Relaxed structures from a DFT study of HN(CH3)2 adsorbed on Si-terminated tetragonal WSi2(112)

They can include metastable forms and reference structures, such as a clean host or a free molecule. Learned potentials proposed many of the starting structures, and made any amorphous part.

A slab (C2H7NSi60W24), relaxed in rev-vdW-DF2 with the first 48 atoms held:
94
Lattice="12.8777 0 0 -3.2607 9.6582 0 0 0 25" pbc="T T F"
Si 3.079 3.092 6
Si 9.518 3.092 6
Si -0.154 6.311 6
Si 6.285 6.311 6
Si 3.051 9.531 6
Si 9.49 9.531 6
Si 5.51 2.3 6.67
Si 11.949 2.3 6.67
Si 2.276 5.519 6.67
Si 8.715 5.519 6.67
Si -0.957 8.739 6.67
Si 5.482 8.739 6.67
W 1.479 1.485 7.322
W 7.918 1.485 7.322
W 4.685 4.705 7.322
W 11.124 4.705 7.322
W 1.451 7.924 7.322
W 7.89 7.924 7.322
Si 3.887 0.671 7.973
Si 10.326 0.671 7.973
Si 0.654 3.89 7.973
Si 7.093 3.89 7.973
Si 3.86 7.109 7.973
Si 10.299 7.109 7.973
Si 3.085 3.098 8.643
Si 9.524 3.098 8.643
Si -0.148 6.317 8.643
Si 6.29 6.317 8.643
Si 3.057 9.537 8.643
Si 9.496 9.537 8.643
W 5.493 2.283 9.294
W 11.932 2.283 9.294
W 2.26 5.503 9.294
W 8.699 5.503 9.294
W -0.973 8.722 9.294
W 5.465 8.722 9.294
Si 1.462 1.468 9.946
Si 7.901 1.468 9.946
Si 4.668 4.688 9.946
Si 11.107 4.688 9.946
Si 1.435 7.907 9.946
Si 7.874 7.907 9.946
Si 3.893 0.676 10.616
Si 10.332 0.676 10.616
Si 0.66 3.896 10.616
Si 7.099 3.896 10.616
Si 3.866 7.115 10.616
Si 10.304 7.115 10.616
W 3.079 3.091 11.282
W 9.514 3.09 11.271
W -0.156 6.31 11.276
W 6.286 6.306 11.267
W 3.047 9.531 11.269
W 9.489 9.529 11.27
Si 2.268 5.527 11.843
Si 5.506 2.293 11.886
Si 11.936 2.297 11.88
Si 8.708 5.517 11.883
Si -0.961 8.735 11.884
Si 5.484 8.74 11.879
Si 4.684 4.681 12.743
Si 1.46 1.452 12.754
Si 7.902 1.454 12.759
Si 11.103 4.672 12.765
Si 1.434 7.896 12.771
Si 7.872 7.892 12.769
W 3.918 0.701 13.187
W 10.354 0.702 13.186
W 0.679 3.922 13.178
W 7.118 3.922 13.182
W 3.89 7.137 13.176
W 10.328 7.142 13.18
Si 3.075 3.048 13.878
Si 9.523 3.056 13.886
Si -0.148 6.27 13.882
Si 6.291 6.274 13.882
Si 3.059 9.482 13.881
Si 9.498 9.491 13.884
Si -0.723 2.22 14.383
Si 5.715 2.205 14.399
Si 2.499 5.409 14.363
Si 8.898 5.446 14.395
Si -0.783 8.668 14.399
Si 5.646 8.668 14.383
N 2.36 5.373 16.36
H 1.623 4.677 16.543
H 0.969 6.969 16.489
H 3.869 3.902 16.619
H 4.436 5.596 16.641
H 2.688 7.439 16.599
C 1.944 6.691 16.909
C 3.638 4.915 16.97
H 1.889 6.641 18.006
H 3.56 4.932 18.067

A slab (C2H7NSi60W24), relaxed in rev-vdW-DF2 with the first 48 atoms held:
94
Lattice="12.8777 0 0 -3.2607 9.6582 0 0 0 25" pbc="T T F"
Si 3.079 3.092 6
Si 9.518 3.092 6
Si -0.154 6.311 6
Si 6.285 6.311 6
Si 3.051 9.531 6
Si 9.49 9.531 6
Si 5.51 2.3 6.67
Si 11.949 2.3 6.67
Si 2.276 5.519 6.67
Si 8.715 5.519 6.67
Si -0.957 8.739 6.67
Si 5.482 8.739 6.67
W 1.479 1.485 7.322
W 7.918 1.485 7.322
W 4.685 4.705 7.322
W 11.124 4.705 7.322
W 1.451 7.924 7.322
W 7.89 7.924 7.322
Si 3.887 0.671 7.973
Si 10.326 0.671 7.973
Si 0.654 3.89 7.973
Si 7.093 3.89 7.973
Si 3.86 7.109 7.973
Si 10.299 7.109 7.973
Si 3.085 3.098 8.643
Si 9.524 3.098 8.643
Si -0.148 6.317 8.643
Si 6.29 6.317 8.643
Si 3.057 9.537 8.643
Si 9.496 9.537 8.643
W 5.493 2.283 9.294
W 11.932 2.283 9.294
W 2.26 5.503 9.294
W 8.699 5.503 9.294
W -0.973 8.722 9.294
W 5.465 8.722 9.294
Si 1.462 1.468 9.946
Si 7.901 1.468 9.946
Si 4.668 4.688 9.946
Si 11.107 4.688 9.946
Si 1.435 7.907 9.946
Si 7.874 7.907 9.946
Si 3.893 0.676 10.616
Si 10.332 0.676 10.616
Si 0.66 3.896 10.616
Si 7.099 3.896 10.616
Si 3.866 7.115 10.616
Si 10.304 7.115 10.616
W 3.077 3.09 11.275
W 9.519 3.086 11.266
W -0.156 6.31 11.27
W 6.28 6.311 11.269
W 3.052 9.53 11.282
W 9.487 9.528 11.271
Si 5.502 2.307 11.842
Si 11.941 2.298 11.883
Si 2.272 5.516 11.884
Si 8.717 5.521 11.879
Si -0.969 8.736 11.88
Si 5.478 8.732 11.886
Si 7.917 1.461 12.745
Si 1.458 1.452 12.765
Si 4.667 4.676 12.77
Si 11.106 4.673 12.768
Si 1.433 7.891 12.754
Si 7.875 7.892 12.759
W 3.912 0.702 13.179
W 10.351 0.702 13.181
W 0.683 3.923 13.18
W 7.123 3.918 13.176
W 3.89 7.139 13.187
W 10.327 7.141 13.186
Si 3.085 3.05 13.88
Si 9.524 3.055 13.881
Si -0.146 6.272 13.884
Si 6.292 6.262 13.881
Si 3.047 9.486 13.879
Si 9.495 9.495 13.886
Si -0.747 2.227 14.395
Si 5.729 2.191 14.363
Si 2.451 5.448 14.399
Si 8.877 5.449 14.383
Si 5.688 8.643 14.399
Si -0.751 8.658 14.382
N 5.62 2.136 16.361
H 4.09 3.595 16.548
H 7.263 0.806 16.563
H 4.947 1.379 16.552
H 7.669 2.545 16.625
H 5.762 4.224 16.596
C 6.943 1.784 16.945
C 5.103 3.409 16.929
H 6.877 1.764 18.042
H 5.093 3.354 18.028

A slab (C2H7NSi60W24), relaxed in rev-vdW-DF2 with the first 48 atoms held:
94
Lattice="12.8777 0 0 -3.2607 9.6582 0 0 0 25" pbc="T T F"
Si 3.079 3.092 6
Si 9.518 3.092 6
Si -0.154 6.311 6
Si 6.285 6.311 6
Si 3.051 9.531 6
Si 9.49 9.531 6
Si 5.51 2.3 6.67
Si 11.949 2.3 6.67
Si 2.276 5.519 6.67
Si 8.715 5.519 6.67
Si -0.957 8.739 6.67
Si 5.482 8.739 6.67
W 1.479 1.485 7.322
W 7.918 1.485 7.322
W 4.685 4.705 7.322
W 11.124 4.705 7.322
W 1.451 7.924 7.322
W 7.89 7.924 7.322
Si 3.887 0.671 7.973
Si 10.326 0.671 7.973
Si 0.654 3.89 7.973
Si 7.093 3.89 7.973
Si 3.86 7.109 7.973
Si 10.299 7.109 7.973
Si 3.085 3.098 8.643
Si 9.524 3.098 8.643
Si -0.148 6.317 8.643
Si 6.29 6.317 8.643
Si 3.057 9.537 8.643
Si 9.496 9.537 8.643
W 5.493 2.283 9.294
W 11.932 2.283 9.294
W 2.26 5.503 9.294
W 8.699 5.503 9.294
W -0.973 8.722 9.294
W 5.465 8.722 9.294
Si 1.462 1.468 9.946
Si 7.901 1.468 9.946
Si 4.668 4.688 9.946
Si 11.107 4.688 9.946
Si 1.435 7.907 9.946
Si 7.874 7.907 9.946
Si 3.893 0.676 10.616
Si 10.332 0.676 10.616
Si 0.66 3.896 10.616
Si 7.099 3.896 10.616
Si 3.866 7.115 10.616
Si 10.304 7.115 10.616
W 3.079 3.091 11.281
W 9.515 3.09 11.271
W -0.156 6.31 11.276
W 6.286 6.305 11.266
W 3.047 9.531 11.269
W 9.489 9.529 11.27
Si 2.268 5.527 11.842
Si 5.506 2.293 11.886
Si 11.936 2.297 11.88
Si 8.708 5.517 11.883
Si -0.961 8.735 11.884
Si 5.484 8.74 11.88
Si 4.684 4.68 12.745
Si 1.46 1.452 12.753
Si 7.902 1.453 12.759
Si 11.103 4.672 12.765
Si 1.434 7.896 12.77
Si 7.873 7.892 12.769
W 3.918 0.701 13.187
W 10.355 0.702 13.186
W 0.679 3.921 13.178
W 7.118 3.922 13.181
W 3.89 7.137 13.176
W 10.328 7.142 13.18
Si 3.075 3.047 13.877
Si 9.523 3.056 13.886
Si -0.148 6.269 13.882
Si 6.291 6.274 13.882
Si 3.059 9.481 13.881
Si 9.498 9.491 13.884
Si -0.722 2.219 14.383
Si 5.717 2.203 14.399
Si 2.499 5.408 14.362
Si 8.899 5.445 14.396
Si -0.782 8.667 14.399
Si 5.646 8.667 14.383
N 2.381 5.359 16.36
H 1.675 4.631 16.548
H 0.919 6.888 16.523
H 3.96 3.956 16.582
H 4.446 5.675 16.628
H 2.616 7.437 16.599
C 1.915 6.654 16.921
C 3.684 4.952 16.952
H 3.614 4.947 18.049
H 1.885 6.599 18.019

A slab (C2H7NSi60W24), relaxed in rev-vdW-DF2 with the first 48 atoms held:
94
Lattice="12.8777 0 0 -3.2607 9.6582 0 0 0 25" pbc="T T F"
Si 3.079 3.092 6
Si 9.518 3.092 6
Si -0.154 6.311 6
Si 6.285 6.311 6
Si 3.051 9.531 6
Si 9.49 9.531 6
Si 5.51 2.3 6.67
Si 11.949 2.3 6.67
Si 2.276 5.519 6.67
Si 8.715 5.519 6.67
Si -0.957 8.739 6.67
Si 5.482 8.739 6.67
W 1.479 1.485 7.322
W 7.918 1.485 7.322
W 4.685 4.705 7.322
W 11.124 4.705 7.322
W 1.451 7.924 7.322
W 7.89 7.924 7.322
Si 3.887 0.671 7.973
Si 10.326 0.671 7.973
Si 0.654 3.89 7.973
Si 7.093 3.89 7.973
Si 3.86 7.109 7.973
Si 10.299 7.109 7.973
Si 3.085 3.098 8.643
Si 9.524 3.098 8.643
Si -0.148 6.317 8.643
Si 6.29 6.317 8.643
Si 3.057 9.537 8.643
Si 9.496 9.537 8.643
W 5.493 2.283 9.294
W 11.932 2.283 9.294
W 2.26 5.503 9.294
W 8.699 5.503 9.294
W -0.973 8.722 9.294
W 5.465 8.722 9.294
Si 1.462 1.468 9.946
Si 7.901 1.468 9.946
Si 4.668 4.688 9.946
Si 11.107 4.688 9.946
Si 1.435 7.907 9.946
Si 7.874 7.907 9.946
Si 3.893 0.676 10.616
Si 10.332 0.676 10.616
Si 0.66 3.896 10.616
Si 7.099 3.896 10.616
Si 3.866 7.115 10.616
Si 10.304 7.115 10.616
W 3.077 3.092 11.28
W 9.519 3.086 11.266
W -0.155 6.31 11.27
W 6.28 6.312 11.268
W 3.053 9.53 11.284
W 9.486 9.529 11.271
Si 5.503 2.306 11.841
Si 11.941 2.298 11.883
Si 2.271 5.516 11.886
Si 8.717 5.521 11.879
Si -0.969 8.734 11.881
Si 5.479 8.732 11.886
Si 7.916 1.464 12.743
Si 1.458 1.455 12.765
Si 4.667 4.68 12.77
Si 11.105 4.673 12.77
Si 1.432 7.894 12.758
Si 7.874 7.894 12.761
W 3.91 0.7 13.171
W 10.351 0.702 13.182
W 0.684 3.923 13.181
W 7.122 3.916 13.173
W 3.89 7.14 13.188
W 10.326 7.14 13.184
Si 3.087 3.056 13.891
Si 9.521 3.057 13.883
Si -0.149 6.278 13.884
Si 6.293 6.269 13.878
Si 3.051 9.495 13.884
Si 9.495 9.498 13.885
Si 5.691 2.208 14.361
Si 12.119 2.236 14.396
Si 2.428 5.469 14.404
Si 8.868 5.455 14.382
Si -0.777 8.676 14.384
Si 5.668 8.66 14.402
N 5.691 2.22 16.37
H 5.992 4.314 16.405
H 5.212 0.175 16.643
H 6.688 2.039 16.559
H 3.832 1.297 16.738
H 4.306 3.785 16.673
C 5.358 3.569 16.904
C 4.884 1.153 17.016
H 5.518 3.593 17.992
H 5 1.203 18.109

A slab (C2H7NSi60W24), relaxed in rev-vdW-DF2 with the first 48 atoms held:
94
Lattice="12.8777 0 0 -3.2607 9.6582 0 0 0 25" pbc="T T F"
Si 3.079 3.092 6
Si 9.518 3.092 6
Si -0.154 6.311 6
Si 6.285 6.311 6
Si 3.051 9.531 6
Si 9.49 9.531 6
Si 5.51 2.3 6.67
Si 11.949 2.3 6.67
Si 2.276 5.519 6.67
Si 8.715 5.519 6.67
Si -0.957 8.739 6.67
Si 5.482 8.739 6.67
W 1.479 1.485 7.322
W 7.918 1.485 7.322
W 4.685 4.705 7.322
W 11.124 4.705 7.322
W 1.451 7.924 7.322
W 7.89 7.924 7.322
Si 3.887 0.671 7.973
Si 10.326 0.671 7.973
Si 0.654 3.89 7.973
Si 7.093 3.89 7.973
Si 3.86 7.109 7.973
Si 10.299 7.109 7.973
Si 3.085 3.098 8.643
Si 9.524 3.098 8.643
Si -0.148 6.317 8.643
Si 6.29 6.317 8.643
Si 3.057 9.537 8.643
Si 9.496 9.537 8.643
W 5.493 2.283 9.294
W 11.932 2.283 9.294
W 2.26 5.503 9.294
W 8.699 5.503 9.294
W -0.973 8.722 9.294
W 5.465 8.722 9.294
Si 1.462 1.468 9.946
Si 7.901 1.468 9.946
Si 4.668 4.688 9.946
Si 11.107 4.688 9.946
Si 1.435 7.907 9.946
Si 7.874 7.907 9.946
Si 3.893 0.676 10.616
Si 10.332 0.676 10.616
Si 0.66 3.896 10.616
Si 7.099 3.896 10.616
Si 3.866 7.115 10.616
Si 10.304 7.115 10.616
W 3.075 3.092 11.269
W 9.517 3.09 11.27
W -0.154 6.311 11.281
W 6.281 6.309 11.271
W 3.053 9.525 11.267
W 9.489 9.529 11.276
Si -0.965 8.747 11.843
Si 5.511 2.301 11.879
Si 11.944 2.296 11.884
Si 2.273 5.512 11.886
Si 8.703 5.516 11.88
Si 5.475 8.736 11.883
Si 1.452 7.9 12.742
Si 1.462 1.457 12.771
Si 7.9 1.453 12.769
Si 4.669 4.673 12.759
Si 11.104 4.671 12.754
Si 7.869 7.892 12.765
W 3.918 0.698 13.176
W 10.356 0.703 13.18
W 0.685 3.92 13.188
W 7.122 3.921 13.186
W 3.885 7.141 13.182
W 10.323 7.141 13.178
Si 3.086 3.043 13.881
Si 9.525 3.053 13.884
Si -0.159 6.266 13.877
Si 6.29 6.276 13.886
Si 3.058 9.493 13.883
Si 9.496 9.489 13.883
Si 5.673 2.23 14.383
Si 12.119 2.231 14.4
Si 2.482 5.424 14.398
Si 8.918 5.441 14.383
Si -0.733 8.626 14.362
Si 5.663 8.667 14.395
N -0.886 8.596 16.358
H 1.08 0.616 16.459
H -1.664 7.943 16.535
H 2.821 0.98 16.61
H 0.528 7.038 16.642
H 1.199 8.694 16.649
C 2.027 0.278 16.901
C 0.358 8.068 16.981
H 1.943 0.23 17.996
H 0.275 8.102 18.076
